Relaxed surfaces of MgScAlO4 (R3m)

Miller indices refer to the conventional cell with roughly a = 3.3 Å, c = 25.1 Å. A slab's termination, or an adsorbate's site, needn't be the most stable one. Unless it was free, the lattice is the bulk crystal's, which may come from another functional.

A (10-11) slab (4 Al, 4 Mg, 16 O and 4 Sc atoms), relaxed in r2SCAN with the first 14 atoms held:
28
Lattice="3.2405 0 0 -1.6203 8.3246 0 0 0 24.8951" pbc="T T F"
O 0 4.43 10.239
Al 0 2.594 10.446
O 0 0.741 10.656
Sc 1.62 5.553 11.053
O 1.62 2.678 11.378
Mg 1.62 0.312 11.646
O 0 6.672 11.868
O 1.62 4.745 13.027
Al 1.62 2.909 13.235
O 1.62 1.056 13.444
Sc 0 5.868 13.842
O 0 2.994 14.167
Mg 0 0.628 14.434
O 1.62 6.987 14.657
O 1.62 4.009 7.292
O 1.62 0.598 7.775
Al 1.62 2.326 7.833
Sc 0 4.966 8.273
O 0 2.525 8.65
Mg 1.62 8.257 8.701
O 1.62 6.247 8.898
O 0 5.104 15.813
Al 0 3.25 16.098
O 0 1.309 16.213
Sc 1.62 6.337 16.599
O 1.62 3.196 16.897
Mg 1.62 0.998 17.122
O 0 7.351 17.351

A (11-20) slab (7 Al, 7 Mg, 28 O and 7 Sc atoms), relaxed in r2SCAN:
49
Lattice="5.6128 0 0 1.8709 8.2719 0 0 0 24.6216" pbc="T T F"
O 3.714 0.77 7.274
O 3.649 4.215 7.391
O 1.557 6.237 7.51
Mg 7.274 8.153 7.456
O 5.659 2.665 7.608
Al 3.888 2.482 7.65
Sc 5.618 4.94 7.674
Mg 2.814 0.029 8.922
O 0.905 0.495 8.934
Sc 2.783 5.337 8.965
O 4.681 6.26 8.978
O 2.819 2.344 9.15
Al 0.981 2.377 9.096
O 1.009 4.245 9.259
O 3.747 0.485 10.635
Mg 0.039 0.015 10.672
O 5.649 2.28 10.703
Al 3.784 2.392 10.708
O 3.81 4.248 10.677
Sc 5.634 5.363 10.731
O 1.916 6.316 10.705
Mg 2.847 0.016 12.311
O 0.981 0.517 12.311
Al 0.966 2.383 12.311
O 2.852 2.356 12.311
O 6.55 4.24 12.311
Sc 2.833 5.246 12.311
O 4.687 6.321 12.311
O 5.649 2.28 13.919
Al 3.784 2.392 13.913
O 3.81 4.248 13.945
Sc 5.634 5.363 13.89
O 1.916 6.316 13.916
Mg 0.039 0.015 13.95
O 3.747 0.485 13.987
O 1.009 4.245 15.363
O 2.819 2.344 15.472
Al 0.981 2.377 15.525
O 4.681 6.26 15.643
Mg 2.814 0.029 15.7
O 0.905 0.495 15.687
Sc 2.783 5.337 15.656
Sc 5.618 4.94 16.947
Al 3.888 2.482 16.971
O 5.659 2.665 17.013
O 1.557 6.237 17.112
O 3.649 4.215 17.231
Mg 7.274 8.153 17.166
O 3.714 0.77 17.348

A (10-14) slab (4 Al, 4 Mg, 16 O and 4 Sc atoms), relaxed in r2SCAN with the first 11 atoms held:
28
Lattice="3.2405 0 0 0 9.0789 0 0 0 25.1745" pbc="T T F"
Al 1.62 1.8 10.768
O 1.62 6.117 10.869
O 1.62 0.101 11.537
O 0 2.167 11.629
O 0 4.64 12.564
Mg 0 9.076 12.611
Sc 1.62 5.959 12.994
Al 0 2.957 13.325
O 0 7.274 13.426
O 0 1.258 14.094
O 1.62 3.323 14.186
O 0 2.106 7.271
Sc 1.62 3.358 7.978
Al 0 0.735 8.329
O 0 4.605 8.284
O 0 8.169 8.853
O 1.62 1.181 9.096
Mg 1.62 7.865 9.896
O 1.62 3.492 10.078
Sc 0 4.827 10.288
O 1.62 5.889 15.15
Mg 1.62 1.1 15.2
Sc 0 7.307 15.415
Al 1.62 4.263 15.723
O 1.62 8.373 15.882
O 0 4.19 16.53
O 1.62 1.932 16.991
Mg 0 2.534 17.477

A (11-23) slab (14 Al, 14 Mg, 56 O and 14 Sc atoms), relaxed in r2SCAN with the first 36 atoms held:
98
Lattice="8.4808 0 0 1.2382 11.157 0 0 0 26.0304" pbc="T T F"
Mg 7.859 2.893 11.206
Mg 8.478 8.471 11.206
O 8.589 4.694 11.31
O 9.208 10.273 11.31
O 1.7 2.635 11.664
Al 1.927 4.492 11.668
O 2.319 8.213 11.664
Al 2.546 10.071 11.668
O 3.729 4.292 12.023
O 4.348 9.871 12.023
Sc 4.522 2.322 12.22
Sc 5.141 7.9 12.22
O 5.311 0.352 12.416
O 5.93 5.93 12.416
Mg 7.24 0.138 12.796
Mg 7.859 5.716 12.796
O 7.97 1.939 12.9
O 8.589 7.518 12.9
Al 1.308 1.737 13.258
O 1.7 5.459 13.254
Al 1.927 7.316 13.258
O 2.319 11.037 13.254
O 3.11 1.537 13.613
O 3.729 7.116 13.613
Sc 4.522 5.145 13.81
Sc 5.141 10.724 13.81
O 5.311 3.175 14.006
O 5.93 8.754 14.006
Mg 7.24 2.961 14.386
Mg 7.859 8.54 14.386
O 7.97 4.763 14.49
O 8.589 10.341 14.49
O 1.081 2.704 14.844
Al 1.308 4.561 14.848
O 1.7 8.282 14.844
Al 1.927 10.139 14.848
O 6.207 1.855 7.619
O 7.357 8.895 7.787
Sc 6.827 10.814 7.752
Mg 8.012 2.783 8.036
O 1.548 10.455 7.968
O 0.756 4.393 8.1
Mg 9.307 8.626 8.103
O 4.953 10.289 8.418
O 2.614 2.467 8.633
O 2.914 8.311 8.596
Al 3.181 10.049 8.572
Al 2.444 4.226 8.663
O 4.24 4.401 8.728
Sc 4.835 2.471 9.002
Sc 6.012 7.846 9.071
O 6.637 6.048 9.337
O 6.037 0.089 9.533
Mg 8.552 5.627 9.535
Mg 8 0.108 9.615
O 8.628 1.927 9.671
O 9.213 7.479 9.672
Al 2.575 7.284 10.039
Al 1.956 1.678 10.082
O 2.265 5.413 10.091
O 2.959 10.986 10.139
O 4.389 7.11 10.382
O 3.757 1.44 10.532
Sc 5.168 5.16 10.495
O 5.908 3.158 10.658
Sc 5.737 10.712 10.689
O 6.531 8.71 10.81
O 3.731 9.893 15.217
O 3.108 4.322 15.259
Sc 4.598 7.903 15.376
Sc 4.043 2.384 15.547
O 5.34 6.02 15.625
O 4.687 0.317 15.705
Mg 6.636 0.226 16.076
O 7.36 2.009 16.118
Mg 7.28 5.837 16.071
O 7.914 7.71 16.157
O 1.073 5.626 16.276
Al 1.29 7.398 16.381
O 1.783 11.112 16.4
Al 0.756 1.91 16.459
O 2.544 1.58 16.724
O 3.175 7.183 16.684
Sc 4.271 10.871 16.908
Sc 3.811 5.078 16.991
O 4.967 3.451 17.084
Mg 6.903 3.326 17.542
O 5.165 8.804 17.471
Mg 7.132 8.78 17.564
O 0.515 3.048 17.788
O 8.09 10.437 17.848
Al 0.829 4.772 17.93
O 7.558 5.18 17.928
O 1.339 8.365 17.889
Al 1.328 10.147 17.863
Sc 3.379 8.184 18.338
O 2.432 5.27 18.491
O 2.994 10.148 18.525
